Relaxed structures: LaHS2

Films of LaHS2 were cut with (010), (100) or (110) faces. Each has the bulk's composition, and bare surfaces. Indices refer to the conventional cell of the ordered crystal (P21/m). The in-plane lattice was held at the bulk's, and all atoms relaxed.

LaHS2 (P21/m), relaxed in GAM (VASP):
{"group": "P2_1/m", "cell": {"a": 5.574, "b": 4.569, "c": 7.645, "beta": 107.93}, "sites": [["H", "2e", 0.4821, 0.25, 0.071], ["La", "2e", 0.176, 0.75, 0.317], ["S", "2e", 0.2393, 0.25, 0.061], ["S", "2e", 0.2698, 0.25, 0.561]]}

LaHS2 (P21/m), relaxed in optB88-vdW (SIESTA):
{"group": "P2_1/m", "cell": {"a": 5.602, "b": 4.465, "c": 7.584, "beta": 108.83}, "sites": [["H", "2e", 0.4956, 0.25, 0.0732], ["La", "2e", 0.172, 0.75, 0.3164], ["S", "2e", 0.2432, 0.25, 0.0598], ["S", "2e", 0.2763, 0.25, 0.5715]]}

The (010) surface of LaHS2 (P21/m), 13.2 Å film, relaxed in PBEsol (VASP):
24
Lattice="7.4442 -0.0001 0 -1.7634 5.2022 0 0 0 24.0301" pbc="T T F"
S 0.573 0.952 6.104
H -0.465 1.775 6.433
S 4.354 1.564 6.627
La 4.135 4.359 6.8
La 2.317 0.935 8.524
H 6.066 2.705 8.658
S 2.174 3.802 8.669
S 5.91 4 9.051
S 0.122 1.246 10.677
S 3.826 1.45 10.919
H -0.254 2.538 10.864
La 3.694 4.334 11.039
La 1.987 0.868 12.991
S 1.855 3.752 13.111
H 5.935 2.664 13.166
S 5.559 3.956 13.353
S -0.229 1.202 14.979
S 3.507 1.4 15.361
H -0.386 2.497 15.373
La 3.363 4.267 15.506
La 1.546 0.843 17.23
S 1.326 3.638 17.403
H 6.146 3.427 17.597
S 5.108 4.25 17.926

The (010) surface of LaHS2 (P21/m), 13.2 Å film, relaxed in optB88-vdW (SIESTA):
24
Lattice="7.5835 -0.0081 0 -1.802 5.3037 0 0 0 24.0301" pbc="T T F"
S 0.605 0.994 6.022
H -0.376 1.887 6.441
S 4.442 1.614 6.548
La 4.223 4.458 6.741
La 2.382 0.976 8.47
S 2.209 3.887 8.628
H 6.21 2.76 8.665
S 6.027 4.087 9.027
S 0.124 1.296 10.659
S 3.916 1.488 10.916
H -0.217 2.611 10.931
La 3.761 4.426 11.044
La 2.021 0.87 12.986
H 5.998 2.684 13.099
S 1.866 3.807 13.114
S 5.658 3.999 13.371
S -0.246 1.208 15.003
S 3.573 1.409 15.402
H -0.428 2.536 15.365
La 3.4 4.32 15.561
La 1.559 0.837 17.289
S 1.339 3.682 17.482
H 6.158 3.408 17.589
S 5.177 4.302 18.008

The (100) surface of LaHS2 (P21/m), 15.6 Å film, relaxed in PBEsol (VASP):
24
Lattice="4.4121 0 0 0 7.4442 0 0 0 26.8168" pbc="T T F"
S 1.103 0.244 6.064
H 1.103 6.335 6.238
La 3.309 2.001 6.723
S 1.103 3.664 7.001
H 3.309 6.034 8.214
S 3.309 1.933 9.432
S 3.309 5.69 9.525
La 1.103 3.682 9.877
La 3.309 0.277 11.729
S 1.103 5.701 12.071
S 1.103 2.005 12.222
H 3.309 4.271 13.443
H 1.103 5.327 13.374
S 3.309 0.149 14.595
S 3.309 3.898 14.746
La 1.103 1.878 15.088
La 3.309 5.916 16.94
S 1.103 3.908 17.292
S 1.103 0.222 17.385
H 1.103 3.565 18.603
S 3.309 5.934 19.816
La 1.103 0.153 20.093
H 3.309 3.264 20.578
S 3.309 1.911 20.753

The (100) surface of LaHS2 (P21/m), 15.6 Å film, relaxed in GAM (VASP):
24
Lattice="4.5686 0 0 0 7.6457 0 0 0 26.8168" pbc="T T F"
S 1.142 0.225 5.803
H 1.142 6.536 5.905
La 3.426 1.931 6.612
S 1.142 3.571 6.882
H 3.426 6.052 8.128
S 3.426 1.95 9.369
S 3.426 5.754 9.427
La 1.142 3.716 9.774
La 3.426 0.257 11.717
S 1.142 5.851 12.008
S 1.142 1.982 12.181
H 1.142 5.486 13.289
H 3.426 4.373 13.528
S 3.426 0.231 14.636
S 3.426 4.007 14.809
La 1.142 1.956 15.1
La 3.426 6.142 17.043
S 1.142 0.262 17.448
S 1.142 4.104 17.39
H 1.142 3.806 18.689
S 3.426 6.287 19.935
La 1.142 0.282 20.204
H 3.426 3.322 20.912
S 3.426 1.988 21.014

The (100) surface of LaHS2 (P21/m), 15.6 Å film, relaxed in optB88-vdW (SIESTA):
24
Lattice="4.4655 0 0 0 7.5835 0 0 0 26.8168" pbc="T T F"
S 1.116 0.175 6.008
H 1.116 6.373 6.154
La 3.349 1.984 6.612
S 1.116 3.703 6.854
H 3.349 6.18 8.097
S 3.349 1.957 9.363
S 3.349 5.808 9.43
La 1.116 3.754 9.784
La 3.349 0.28 11.707
S 1.116 5.802 12.04
S 1.116 2.058 12.2
H 3.349 4.357 13.447
H 1.116 5.421 13.37
S 3.349 0.136 14.616
S 3.349 3.976 14.777
La 1.116 1.915 15.109
La 3.349 6.024 17.033
S 1.116 3.97 17.386
S 1.116 0.238 17.454
H 1.116 3.598 18.72
S 3.349 6.075 19.963
La 1.116 0.211 20.205
H 3.349 3.405 20.663
S 3.349 2.02 20.808

The (110) surface of LaHS2 (P21/m), 10.1 Å film, relaxed in PBEsol (VASP):
24
Lattice="7.4442 -0.0001 0 -1.7634 6.8213 0 0 0 22.5689" pbc="T T F"
La 1.898 1.483 6.875
S 6.786 0.232 7.018
H 5.103 5.734 7.345
H 0.199 4.581 7.757
S -0.096 3.234 7.865
S 3.576 3.28 7.876
S 1.444 6.493 8.236
La 5.234 1.454 9.261
La 1.969 4.236 10.01
H 0.05 6.664 10.32
S -0.098 2.476 11.012
S 3.773 6.092 11.117
S 3.671 2.47 11.451
S 0.098 6.086 11.557
H -0.05 1.898 12.249
La 5.475 4.326 12.559
La 3.973 0.287 13.308
S 6 2.069 14.332
S 0.096 5.328 14.704
S 3.868 5.282 14.692
H -0.199 3.981 14.812
H 2.341 2.828 15.224
S 2.422 1.509 15.551
La 7.309 0.257 15.694

The (110) surface of LaHS2 (P21/m), 10.1 Å film, relaxed in optB88-vdW (SIESTA):
24
Lattice="7.5835 -0.0062 0 -1.802 6.9332 0 0 0 22.5689" pbc="T T F"
La 1.946 1.541 6.828
S 6.968 0.211 7.052
H 5.281 5.809 7.42
H 0.064 4.679 7.575
S 3.66 3.376 7.821
S -0.115 3.323 7.855
S 1.496 6.632 8.158
La 5.312 1.487 9.244
La 2.001 4.337 9.976
H -0.128 6.888 10.356
S -0.07 2.507 11.026
S 3.868 6.185 11.104
S 3.708 2.51 11.465
S 0.063 6.194 11.542
H 0.121 1.813 12.213
La 5.576 4.357 12.593
La 4.067 0.274 13.324
S 6.08 2.062 14.411
S 3.916 5.318 14.748
S 0.108 5.378 14.714
H -0.071 4.022 14.994
H 2.296 2.885 15.149
S 2.411 1.55 15.517
La 7.433 0.22 15.741
